Relaxed surfaces of YB2C3 (Cmmm)

Miller indices refer to the conventional cell with roughly a = 3.8 Å, b = 17.6 Å, c = 3.6 Å. A slab's termination, or an adsorbate's site, needn't be the most stable one. Unless it was free, the lattice is the bulk crystal's, which may come from another functional.

A (001) slab (24 B, 36 C and 12 Y atoms), relaxed in r2SCAN:
72
Lattice="7.6488 0 0 1.9122 8.8202 0 0 0 26.1808" pbc="T T F"
Y 5.741 1.774 7.923
Y 7.644 7.046 7.923
B 3.814 2.723 9.445
B 7.658 2.739 9.441
C 1.219 3.731 9.422
C 2.608 3.725 9.433
C 3.128 5.096 9.433
C 4.517 5.089 9.422
B 1.923 6.097 9.445
B 5.728 6.081 9.441
B 1.035 0.002 9.484
C 3.846 1.209 9.515
C 7.625 1.217 9.522
C 5.027 3.702 9.452
C 6.446 3.709 9.455
C 6.939 5.111 9.455
C 8.359 5.119 9.452
C 1.891 7.611 9.515
C 5.76 7.603 9.522
B 4.702 8.818 9.484
B 6.586 0.002 9.591
B 6.799 8.819 9.591
Y 1.905 1.901 11.197
Y 3.831 6.919 11.197
Y 5.744 1.911 11.349
Y 7.641 6.909 11.349
C 2.618 3.722 13.04
C 3.119 5.098 13.04
B 1.064 -0.001 13.073
B 2.761 0.001 13.073
B 4.888 -0.001 13.108
B 6.585 0.001 13.108
C 3.824 1.211 13.09
C 7.648 1.211 13.09
B 3.824 2.737 13.08
B 7.649 2.737 13.101
C 1.206 3.722 13.072
C 5.03 3.722 13.109
C 6.442 3.722 13.141
C 4.531 5.098 13.072
C 6.943 5.098 13.141
C 8.355 5.098 13.109
B 1.912 6.083 13.08
B 5.737 6.083 13.101
C 1.912 7.609 13.09
C 5.737 7.609 13.09
Y 1.92 1.911 14.832
Y 3.817 6.909 14.832
Y 5.73 1.901 14.984
Y 7.656 6.919 14.984
B 2.762 0.002 16.59
B 2.975 8.819 16.59
B 4.859 0.002 16.697
C 3.801 1.217 16.659
C 7.67 1.209 16.666
B 3.833 2.739 16.739
B 7.638 2.723 16.736
C 1.202 3.702 16.729
C 2.622 3.709 16.726
C 6.432 3.725 16.748
C 3.115 5.111 16.726
C 4.534 5.119 16.729
C 6.953 5.096 16.748
B 1.903 6.081 16.739
B 5.747 6.097 16.736
C 1.935 7.603 16.659
C 5.715 7.611 16.666
B 8.526 8.818 16.697
C 5.044 3.731 16.759
C 8.342 5.089 16.759
Y 1.917 1.774 18.258
Y 3.82 7.046 18.258

A (001) slab (12 B, 18 C and 6 Y atoms), relaxed in r2SCAN with the first 12 atoms held:
36
Lattice="3.8244 0 0 1.9122 8.8202 0 0 0 24.3674" pbc="T T F"
Y 1.912 1.878 11.277
Y 3.824 6.942 11.277
B 1.066 0 13.09
B 2.758 0 13.09
C 3.824 1.211 13.09
B 3.824 2.735 13.09
C 1.209 3.72 13.09
C 2.616 3.72 13.09
C 3.121 5.1 13.09
C 4.528 5.1 13.09
B 1.912 6.085 13.09
C 1.912 7.609 13.09
Y 1.913 1.875 7.747
Y 3.824 6.945 7.747
B 1.063 0 9.426
B 2.761 0 9.426
C 3.824 1.215 9.399
B 3.824 2.743 9.435
C 1.207 3.717 9.43
C 2.617 3.717 9.431
C 3.119 5.103 9.431
C 4.53 5.103 9.43
B 1.912 6.077 9.435
C 1.912 7.606 9.399
Y 1.913 1.93 14.947
Y 3.824 6.89 14.947
B 0.992 0 16.472
B 2.832 0 16.472
C 3.825 1.217 16.5
C 1.912 7.604 16.5
B 3.825 2.718 16.731
C 1.215 3.716 16.739
C 2.609 3.716 16.739
C 3.127 5.104 16.739
C 4.521 5.104 16.739
B 1.911 6.102 16.731

A (021) slab (16 B, 24 C and 8 Y atoms), relaxed in r2SCAN:
48
Lattice="3.8244 0 0 1.9122 9.5368 0 0 0 28.7177" pbc="T T F"
B 1.915 8.5 8.245
C 3.824 0.343 8.354
B 3.826 1.83 8.646
Y 3.825 6.573 8.736
C 1.215 2.761 8.987
C 2.612 2.761 8.987
C 3.122 4.058 9.495
C 4.53 4.058 9.495
B 1.913 4.964 9.889
Y 1.913 0.39 9.989
C 1.912 6.332 10.583
B 2.972 7.468 11.046
B 4.677 7.468 11.046
C 1.912 8.576 11.531
Y 3.825 5.032 11.947
B 3.825 0.459 12.054
C 1.21 1.377 12.412
C 2.615 1.377 12.412
C 0.706 2.653 12.934
C 3.12 2.653 12.934
B 1.913 3.563 13.311
Y 3.824 8.513 13.419
C 1.913 4.968 13.903
B 2.979 6.088 14.359
B 4.67 6.088 14.359
C 1.912 7.209 14.815
Y 3.824 3.663 15.298
B 1.912 8.614 15.407
C 3.119 9.523 15.783
C 4.529 9.523 15.783
C 0.702 1.263 16.306
C 3.122 1.263 16.306
B 1.912 2.181 16.664
Y 3.824 7.145 16.771
C 1.912 3.601 17.187
B 2.972 4.708 17.672
B 4.677 4.708 17.672
C 1.912 5.845 18.135
Y 3.824 2.25 18.729
B 1.911 7.212 18.829
C 3.119 8.119 19.223
C 4.527 8.118 19.223
C 2.61 9.416 19.731
C 5.036 9.416 19.731
Y 3.824 5.604 19.981
B 1.911 0.81 20.072
C 1.913 2.297 20.364
B 1.91 3.677 20.473

A (041) slab (16 B, 24 C and 8 Y atoms), relaxed in r2SCAN:
48
Lattice="3.8244 0 0 1.9122 11.4199 0 0 0 25.8318" pbc="T T F"
B 3.824 0.742 7.95
C 1.204 1.627 8.375
C 2.62 1.627 8.375
C 1.913 6.763 8.363
Y 3.824 10.588 8.51
Y 3.825 5.448 8.845
B 2.941 7.857 8.813
B 4.708 7.857 8.814
C 0.704 2.789 9.145
C 3.12 2.789 9.145
C 1.912 8.881 9.54
B 1.912 3.558 9.762
B 1.912 10.089 10.449
C 1.912 4.688 10.783
C 3.121 10.852 11.076
C 4.527 10.852 11.076
Y 3.824 8.276 11.339
B 2.979 5.646 11.515
B 4.67 5.646 11.514
Y 3.824 3.08 11.705
C 0.706 0.501 11.946
C 3.118 0.501 11.945
C 1.912 6.588 12.277
B 1.912 1.26 12.574
B 1.912 7.757 13.258
C 1.912 2.429 13.555
C 3.119 8.516 13.886
C 4.531 8.516 13.887
Y 3.824 5.937 14.127
B 0.846 3.371 14.317
B 2.979 3.371 14.317
Y 3.824 0.74 14.493
C 2.615 9.585 14.756
C 5.034 9.585 14.756
C 1.912 4.329 15.049
B 3.824 10.347 15.383
B 1.912 5.459 16.07
C 1.912 0.135 16.292
C 3.12 6.228 16.687
C 4.529 6.228 16.687
B 0.883 1.16 17.019
B 2.941 1.16 17.018
Y 3.824 3.569 16.987
Y 1.912 9.849 17.322
C 1.912 2.254 17.469
C 2.62 7.39 17.457
C 5.029 7.39 17.457
B 3.824 8.275 17.882
